Relaxed surfaces of Sn5O6 (P21/c)

Miller indices refer to the conventional cell with roughly a = 13.8 Å, b = 4.9 Å, c = 5.8 Å, beta = 91.8°. A slab's termination, or an adsorbate's site, needn't be the most stable one. Unless it was free, the lattice is the bulk crystal's, which may come from another functional.

A (100) slab (12 O and 10 Sn atoms), relaxed in r2SCAN+rVV10:
22
Lattice="4.8454 0 0 0 5.7711 0 0 0 26.6543" pbc="T T F"
O 3.188 1.99 7.316
O 4.08 4.876 7.316
Sn 4.672 0.869 8.01
Sn 2.596 3.755 8.01
Sn 2.428 0.528 10.682
Sn 4.84 3.414 10.682
O 1.555 2.29 11.45
O 0.868 5.175 11.45
O 3.373 0.77 12.551
O 3.895 3.656 12.551
Sn 2.423 2.43 13.327
Sn 0 5.316 13.327
O 0.95 1.205 14.104
O 1.472 4.09 14.104
O 3.291 2.57 15.204
O 3.977 5.456 15.204
Sn 0.006 1.447 15.972
Sn 2.417 4.332 15.972
Sn 2.25 1.106 18.644
Sn 0.173 3.991 18.644
O 1.657 2.87 19.339
O 0.766 5.755 19.339

A (100) slab with CO added as an adsorbate (1 C, 25 O and 20 Sn atoms), relaxed in r2SCAN+rVV10 with the first 24 atoms held:
46
Lattice="4.8454 5.7711 0 -4.8454 5.7711 0 0 0 26.6543" pbc="T T F"
O -1.657 1.99 6.066
O -0.766 4.876 6.066
O 4.08 4.876 6.066
O -1.657 7.761 6.066
Sn -0.173 0.869 6.76
Sn -2.25 3.755 6.76
Sn 2.596 3.755 6.76
Sn -0.173 6.64 6.76
Sn -0.006 3.414 9.432
Sn -2.417 6.299 9.432
Sn 2.428 6.299 9.432
Sn -0.006 9.185 9.432
O 1.555 2.29 10.2
O -3.977 5.175 10.2
O 0.868 5.175 10.2
O 1.555 8.061 10.2
O -0.95 3.656 11.301
O -1.472 6.541 11.301
O 3.373 6.541 11.301
O -0.95 9.427 11.301
Sn 0 5.316 12.077
Sn -2.423 8.201 12.077
Sn 2.423 8.201 12.077
Sn 0 11.087 12.077
O 0.957 6.97 12.845
O 0.946 1.206 12.87
O -3.368 4.092 12.853
O 1.464 4.082 12.866
O -0.876 5.472 13.941
O -1.541 8.344 13.94
O -1.566 2.564 13.967
O 3.964 5.451 13.951
Sn -0.014 1.43 14.72
Sn -2.404 4.342 14.729
Sn 2.418 4.309 14.728
Sn 0.023 7.225 14.726
Sn -0.32 4.117 17.448
Sn -2.69 7.267 17.357
Sn 0.661 9.713 17.429
Sn 2.403 6.469 17.744
O 2.158 8.457 17.94
O 0.564 5.84 18.086
O 0.895 2.738 18.249
O -3.225 5.525 18.183
C -1.297 4.245 19.746
O -1.733 4.249 20.783

A (100) slab (24 O and 20 Sn atoms), relaxed in r2SCAN+rVV10 with the first 24 atoms held:
44
Lattice="4.8454 5.7711 0 -4.8454 5.7711 0 0 0 26.6543" pbc="T T F"
O -1.657 1.99 6.066
O -0.766 4.876 6.066
O 4.08 4.876 6.066
O -1.657 7.761 6.066
Sn -0.173 0.869 6.76
Sn -2.25 3.755 6.76
Sn 2.596 3.755 6.76
Sn -0.173 6.64 6.76
Sn -0.006 3.414 9.432
Sn -2.417 6.299 9.432
Sn 2.428 6.299 9.432
Sn -0.006 9.185 9.432
O 1.555 2.29 10.2
O -3.977 5.175 10.2
O 0.868 5.175 10.2
O 1.555 8.061 10.2
O -0.95 3.656 11.301
O -1.472 6.541 11.301
O 3.373 6.541 11.301
O -0.95 9.427 11.301
Sn 0 5.316 12.077
Sn -2.423 8.201 12.077
Sn 2.423 8.201 12.077
Sn 0 11.087 12.077
O 0.955 6.971 12.846
O 0.95 1.204 12.868
O -3.369 4.091 12.853
O 1.461 4.082 12.872
O -0.879 5.472 13.94
O -1.547 8.344 13.944
O -1.555 2.56 13.958
O 3.968 5.451 13.951
Sn -0.001 1.431 14.716
Sn -2.402 4.329 14.724
Sn 2.423 4.314 14.726
Sn 0.024 7.225 14.735
Sn -0.324 4.051 17.405
Sn -2.585 7.282 17.431
Sn 0.795 9.679 17.519
O 2.29 8.381 17.965
O 0.461 5.797 18.106
Sn 2.373 6.358 18.142
O -3.008 5.477 18.184
O 0.909 2.725 18.254
